Relaxed structures from a DFT study of these cases:
- HfI4 adsorbed on bare TiN(100)
- the reaction HfI4 → HfI3* + I* on bare TiN(100)

They can include metastable forms and reference structures, such as a clean host or a free molecule. Learned potentials proposed many of the starting structures, and made any amorphous part.

A slab (HfI4N52Ti52), relaxed in r2SCAN+rVV10 with the first 52 atoms held:
109
Lattice="10.77 0 0 0 10.77 0 0 0 25" pbc="T T F"
N 0 0 6
Ti 2.071 0.414 6
N 4.142 0.828 6
Ti 6.214 1.243 6
N 8.285 1.657 6
Ti 10.356 2.071 6
N 1.657 2.485 6
Ti 3.728 2.9 6
N 5.799 3.314 6
Ti 7.87 3.728 6
N 9.942 4.142 6
Ti 1.243 4.557 6
N 3.314 4.971 6
Ti 5.385 5.385 6
N 7.456 5.799 6
Ti 9.527 6.214 6
N 0.828 6.628 6
Ti 2.9 7.042 6
N 4.971 7.456 6
Ti 7.042 7.87 6
N 9.113 8.285 6
Ti 0.414 8.699 6
N 2.485 9.113 6
Ti 4.557 9.527 6
N 6.628 9.942 6
Ti 8.699 10.356 6
Ti 0 0 8.112
N 2.071 0.414 8.112
Ti 4.142 0.828 8.112
N 6.214 1.243 8.112
Ti 8.285 1.657 8.112
N 10.356 2.071 8.112
Ti 1.657 2.485 8.112
N 3.728 2.9 8.112
Ti 5.799 3.314 8.112
N 7.87 3.728 8.112
Ti 9.942 4.142 8.112
N 1.243 4.557 8.112
Ti 3.314 4.971 8.112
N 5.385 5.385 8.112
Ti 7.456 5.799 8.112
N 9.527 6.214 8.112
Ti 0.828 6.628 8.112
N 2.9 7.042 8.112
Ti 4.971 7.456 8.112
N 7.042 7.87 8.112
Ti 9.113 8.285 8.112
N 0.414 8.699 8.112
Ti 2.485 9.113 8.112
N 4.557 9.527 8.112
Ti 6.628 9.942 8.112
N 8.699 10.356 8.112
Ti 2.053 0.382 10.233
N 4.139 0.826 10.238
Ti 6.22 1.245 10.218
N 8.286 1.655 10.238
Ti 10.359 2.049 10.224
N 1.658 2.483 10.238
Ti 3.73 2.892 10.217
N 5.799 3.314 10.234
Ti 7.867 3.735 10.217
N 9.941 4.144 10.238
Ti 1.241 4.579 10.223
N 3.313 4.974 10.238
Ti 5.379 5.382 10.218
N 7.459 5.801 10.238
Ti 9.545 6.247 10.232
Ti 2.865 7.059 10.233
N 4.968 7.455 10.238
Ti 7.064 7.874 10.223
Ti 4.535 9.524 10.223
N 6.631 9.942 10.238
Ti 8.733 10.338 10.233
N 0.823 6.641 10.267
N 9.126 8.29 10.267
N 2.472 9.109 10.266
N 0.005 10.756 10.267
Ti 0.414 8.699 10.474
Ti 4.149 0.85 12.234
Ti 8.262 1.664 12.234
Ti 1.673 2.502 12.228
Ti 5.799 3.313 12.233
Ti 9.925 4.125 12.228
Ti 3.337 4.965 12.234
Ti 7.45 5.776 12.233
Ti 4.988 7.44 12.228
Ti 6.611 9.958 12.229
N 2.089 0.44 12.343
N 10.346 2.111 12.321
N 1.253 4.517 12.321
N 9.509 6.188 12.343
N 2.925 7.024 12.344
N 7.002 7.86 12.321
N 4.596 9.537 12.321
N 8.674 10.374 12.343
Ti 10.755 0.097 12.354
N 6.211 1.247 12.384
N 3.733 2.902 12.382
N 7.865 3.725 12.383
N 5.388 5.38 12.383
Ti 0.843 6.53 12.355
Ti 9.016 8.269 12.354
Ti 2.582 9.128 12.354
N 0.414 8.699 12.591
Hf 0.413 8.699 14.633
I 10.628 0.629 15.273
I 0.962 5.999 15.274
I 8.481 8.149 15.272
I 3.113 9.251 15.273

A slab (HfI4N52Ti52), relaxed in r2SCAN+rVV10 with the first 52 atoms held:
109
Lattice="10.77 0 0 0 10.77 0 0 0 25" pbc="T T F"
N 0 0 6
Ti 2.071 0.414 6
N 4.142 0.828 6
Ti 6.214 1.243 6
N 8.285 1.657 6
Ti 10.356 2.071 6
N 1.657 2.485 6
Ti 3.728 2.9 6
N 5.799 3.314 6
Ti 7.87 3.728 6
N 9.942 4.142 6
Ti 1.243 4.557 6
N 3.314 4.971 6
Ti 5.385 5.385 6
N 7.456 5.799 6
Ti 9.527 6.214 6
N 0.828 6.628 6
Ti 2.9 7.042 6
N 4.971 7.456 6
Ti 7.042 7.87 6
N 9.113 8.285 6
Ti 0.414 8.699 6
N 2.485 9.113 6
Ti 4.557 9.527 6
N 6.628 9.942 6
Ti 8.699 10.356 6
Ti 0 0 8.112
N 2.071 0.414 8.112
Ti 4.142 0.828 8.112
N 6.214 1.243 8.112
Ti 8.285 1.657 8.112
N 10.356 2.071 8.112
Ti 1.657 2.485 8.112
N 3.728 2.9 8.112
Ti 5.799 3.314 8.112
N 7.87 3.728 8.112
Ti 9.942 4.142 8.112
N 1.243 4.557 8.112
Ti 3.314 4.971 8.112
N 5.385 5.385 8.112
Ti 7.456 5.799 8.112
N 9.527 6.214 8.112
Ti 0.828 6.628 8.112
N 2.9 7.042 8.112
Ti 4.971 7.456 8.112
N 7.042 7.87 8.112
Ti 9.113 8.285 8.112
N 0.414 8.699 8.112
Ti 2.485 9.113 8.112
N 4.557 9.527 8.112
Ti 6.628 9.942 8.112
N 8.699 10.356 8.112
Ti 2.054 0.379 10.234
N 4.14 0.826 10.238
Ti 6.221 1.245 10.216
N 8.287 1.655 10.238
Ti 10.359 2.049 10.224
N 1.658 2.482 10.237
Ti 3.73 2.892 10.216
N 5.799 3.314 10.232
Ti 7.868 3.736 10.216
N 9.941 4.145 10.237
Ti 1.239 4.578 10.223
N 3.311 4.973 10.238
Ti 5.377 5.383 10.216
N 7.458 5.802 10.238
Ti 9.544 6.249 10.234
Ti 2.865 7.059 10.233
N 4.968 7.455 10.237
Ti 7.064 7.874 10.223
Ti 4.535 9.524 10.223
N 6.631 9.943 10.238
Ti 8.734 10.339 10.234
N 0.823 6.641 10.268
N 9.126 8.29 10.268
N 2.472 9.107 10.267
N 0.006 10.757 10.268
Ti 0.414 8.699 10.477
Ti 4.15 0.85 12.233
Ti 8.263 1.665 12.233
Ti 1.674 2.502 12.228
Ti 5.799 3.314 12.23
Ti 9.925 4.126 12.228
Ti 3.335 4.963 12.232
Ti 7.449 5.778 12.233
Ti 4.987 7.439 12.228
Ti 6.612 9.959 12.228
N 2.092 0.437 12.345
N 10.346 2.111 12.322
N 1.253 4.517 12.321
N 9.506 6.19 12.345
N 2.923 7.021 12.344
N 7.002 7.861 12.321
N 4.596 9.537 12.321
N 8.676 10.377 12.345
Ti 10.758 0.098 12.357
N 6.212 1.249 12.38
N 3.734 2.901 12.38
N 7.864 3.727 12.38
N 5.386 5.379 12.38
Ti 0.841 6.529 12.356
Ti 9.015 8.272 12.357
Ti 2.584 9.125 12.356
N 0.414 8.699 12.6
Hf 0.416 8.697 14.642
I 10.697 0.643 15.279
I 0.906 5.981 15.279
I 8.47 8.206 15.278
I 3.133 9.189 15.278

A slab (HfI4N52Ti52), relaxed in r2SCAN+rVV10 with the first 52 atoms held:
109
Lattice="10.77 0 0 0 10.77 0 0 0 25" pbc="T T F"
N 0 0 6
Ti 2.071 0.414 6
N 4.142 0.828 6
Ti 6.214 1.243 6
N 8.285 1.657 6
Ti 10.356 2.071 6
N 1.657 2.485 6
Ti 3.728 2.9 6
N 5.799 3.314 6
Ti 7.87 3.728 6
N 9.942 4.142 6
Ti 1.243 4.557 6
N 3.314 4.971 6
Ti 5.385 5.385 6
N 7.456 5.799 6
Ti 9.527 6.214 6
N 0.828 6.628 6
Ti 2.9 7.042 6
N 4.971 7.456 6
Ti 7.042 7.87 6
N 9.113 8.285 6
Ti 0.414 8.699 6
N 2.485 9.113 6
Ti 4.557 9.527 6
N 6.628 9.942 6
Ti 8.699 10.356 6
Ti 0 0 8.112
N 2.071 0.414 8.112
Ti 4.142 0.828 8.112
N 6.214 1.243 8.112
Ti 8.285 1.657 8.112
N 10.356 2.071 8.112
Ti 1.657 2.485 8.112
N 3.728 2.9 8.112
Ti 5.799 3.314 8.112
N 7.87 3.728 8.112
Ti 9.942 4.142 8.112
N 1.243 4.557 8.112
Ti 3.314 4.971 8.112
N 5.385 5.385 8.112
Ti 7.456 5.799 8.112
N 9.527 6.214 8.112
Ti 0.828 6.628 8.112
N 2.9 7.042 8.112
Ti 4.971 7.456 8.112
N 7.042 7.87 8.112
Ti 9.113 8.285 8.112
N 0.414 8.699 8.112
Ti 2.485 9.113 8.112
N 4.557 9.527 8.112
Ti 6.628 9.942 8.112
N 8.699 10.356 8.112
Ti 2.054 0.38 10.233
N 4.14 0.826 10.238
Ti 6.221 1.245 10.217
N 8.287 1.655 10.238
Ti 10.359 2.05 10.223
N 1.658 2.483 10.237
Ti 3.731 2.892 10.217
N 5.799 3.314 10.233
Ti 7.868 3.735 10.217
N 9.94 4.145 10.237
Ti 1.239 4.579 10.223
N 3.312 4.973 10.238
Ti 5.378 5.382 10.217
N 7.459 5.801 10.238
Ti 9.545 6.249 10.233
Ti 2.865 7.059 10.233
N 4.968 7.455 10.237
Ti 7.064 7.874 10.223
Ti 4.535 9.524 10.223
N 6.631 9.943 10.238
Ti 8.733 10.339 10.233
N 0.823 6.641 10.267
N 9.127 8.291 10.267
N 2.472 9.107 10.267
N 0.006 10.757 10.267
Ti 0.414 8.699 10.476
Ti 4.149 0.851 12.233
Ti 8.263 1.664 12.233
Ti 1.674 2.502 12.227
Ti 5.799 3.314 12.232
Ti 9.925 4.126 12.228
Ti 3.336 4.963 12.233
Ti 7.449 5.777 12.233
Ti 4.988 7.439 12.228
Ti 6.611 9.959 12.228
N 2.091 0.438 12.344
N 10.346 2.111 12.321
N 1.253 4.517 12.321
N 9.508 6.189 12.344
N 2.924 7.022 12.344
N 7.003 7.861 12.321
N 4.596 9.537 12.321
N 8.675 10.376 12.345
Ti 10.756 0.099 12.356
N 6.211 1.249 12.382
N 3.734 2.902 12.381
N 7.865 3.726 12.381
N 5.388 5.379 12.381
Ti 0.842 6.53 12.355
Ti 9.016 8.271 12.356
Ti 2.583 9.127 12.356
N 0.415 8.699 12.597
Hf 0.414 8.699 14.638
I 10.665 0.638 15.277
I 0.933 5.989 15.277
I 8.475 8.178 15.277
I 3.124 9.219 15.276

A slab (HfI4N52Ti52), relaxed in r2SCAN+rVV10 with the first 52 atoms held:
109
Lattice="10.77 0 0 0 10.77 0 0 0 25" pbc="T T F"
N 0 0 6
Ti 2.071 0.414 6
N 4.142 0.828 6
Ti 6.214 1.243 6
N 8.285 1.657 6
Ti 10.356 2.071 6
N 1.657 2.485 6
Ti 3.728 2.9 6
N 5.799 3.314 6
Ti 7.87 3.728 6
N 9.942 4.142 6
Ti 1.243 4.557 6
N 3.314 4.971 6
Ti 5.385 5.385 6
N 7.456 5.799 6
Ti 9.527 6.214 6
N 0.828 6.628 6
Ti 2.9 7.042 6
N 4.971 7.456 6
Ti 7.042 7.87 6
N 9.113 8.285 6
Ti 0.414 8.699 6
N 2.485 9.113 6
Ti 4.557 9.527 6
N 6.628 9.942 6
Ti 8.699 10.356 6
Ti 0 0 8.112
N 2.071 0.414 8.112
Ti 4.142 0.828 8.112
N 6.214 1.243 8.112
Ti 8.285 1.657 8.112
N 10.356 2.071 8.112
Ti 1.657 2.485 8.112
N 3.728 2.9 8.112
Ti 5.799 3.314 8.112
N 7.87 3.728 8.112
Ti 9.942 4.142 8.112
N 1.243 4.557 8.112
Ti 3.314 4.971 8.112
N 5.385 5.385 8.112
Ti 7.456 5.799 8.112
N 9.527 6.214 8.112
Ti 0.828 6.628 8.112
N 2.9 7.042 8.112
Ti 4.971 7.456 8.112
N 7.042 7.87 8.112
Ti 9.113 8.285 8.112
N 0.414 8.699 8.112
Ti 2.485 9.113 8.112
N 4.557 9.527 8.112
Ti 6.628 9.942 8.112
N 8.699 10.356 8.112
N 0.003 0.002 10.238
Ti 2.089 0.448 10.233
Ti 6.179 1.261 10.233
N 8.282 1.656 10.238
Ti 10.378 2.074 10.224
Ti 7.848 3.725 10.223
N 9.944 4.143 10.237
Ti 1.276 4.539 10.233
Ti 5.367 5.351 10.233
N 7.453 5.797 10.238
Ti 9.534 6.216 10.217
N 0.831 6.625 10.238
Ti 2.903 7.02 10.223
N 4.972 7.454 10.238
Ti 7.045 7.863 10.217
N 9.113 8.285 10.234
Ti 0.412 8.706 10.217
N 2.485 9.115 10.237
Ti 4.554 9.55 10.223
N 6.626 9.944 10.238
Ti 8.692 10.354 10.217
N 4.137 0.842 10.267
N 1.67 2.49 10.266
N 5.786 3.309 10.267
N 3.319 4.957 10.267
Ti 3.728 2.9 10.475
Ti 8.302 1.641 12.228
Ti 9.925 4.16 12.227
Ti 7.462 5.821 12.234
Ti 0.806 6.635 12.233
Ti 4.987 7.473 12.228
Ti 9.113 8.284 12.233
Ti 2.47 9.096 12.228
Ti 6.65 9.935 12.234
Ti 10.764 10.747 12.233
N 2.053 0.389 12.344
N 6.239 1.224 12.344
N 10.316 2.061 12.321
N 7.91 3.738 12.321
N 1.218 4.575 12.343
N 5.403 5.411 12.344
N 2.89 7.081 12.321
N 4.566 9.488 12.321
Ti 4.157 0.732 12.355
Ti 1.559 2.47 12.355
Ti 5.897 3.329 12.355
Ti 3.298 5.068 12.355
N 9.524 6.219 12.383
N 7.047 7.873 12.382
N 0.409 8.696 12.383
N 8.702 10.351 12.382
N 3.728 2.9 12.594
Hf 3.73 2.902 14.636
I 4.278 0.2 15.275
I 1.028 2.348 15.273
I 6.431 3.454 15.272
I 3.176 5.603 15.275
